Relaxed crystal structures

HfTiNbB6 (P-6m2), relaxed in r2SCAN:
{"group": "P-6m2", "cell": {"a": 5.352, "c": 3.346}, "sites": [["Hf", "1a", 0, 0, 0], ["Ti", "1c", "1/3", "2/3", 0], ["Nb", "1e", "2/3", "1/3", 0], ["B", "6m", 0.3345, 0.3374, 0.5]]}

MgNbVB6 (P-6m2), relaxed in r2SCAN:
{"group": "P-6m2", "cell": {"a": 5.262, "c": 3.271}, "sites": [["Mg", "1a", 0, 0, 0], ["V", "1c", "1/3", "2/3", 0], ["Nb", "1e", "2/3", "1/3", 0], ["B", "6m", 0.3319, 0.3364, 0.5]]}

MgTiNbB6 (P-6m2), relaxed in r2SCAN:
{"group": "P-6m2", "cell": {"a": 5.302, "c": 3.32}, "sites": [["Mg", "1a", 0, 0, 0], ["Ti", "1c", "1/3", "2/3", 0], ["Nb", "1e", "2/3", "1/3", 0], ["B", "6m", 0.333, 0.3352, 0.5]]}

ScNbVB6 (P-6m2), relaxed in r2SCAN:
{"group": "P-6m2", "cell": {"a": 5.304, "c": 3.311}, "sites": [["Sc", "1a", 0, 0, 0], ["V", "1c", "1/3", "2/3", 0], ["Nb", "1e", "2/3", "1/3", 0], ["B", "6m", 0.3336, 0.3377, 0.5]]}

NbC (P-6m2), relaxed in r2SCAN:
{"group": "P-6m2", "cell": {"a": 3.06, "c": 2.873}, "sites": [["Nb", "1a", 0, 0, 0], ["C", "1d", "1/3", "2/3", 0.5]]}
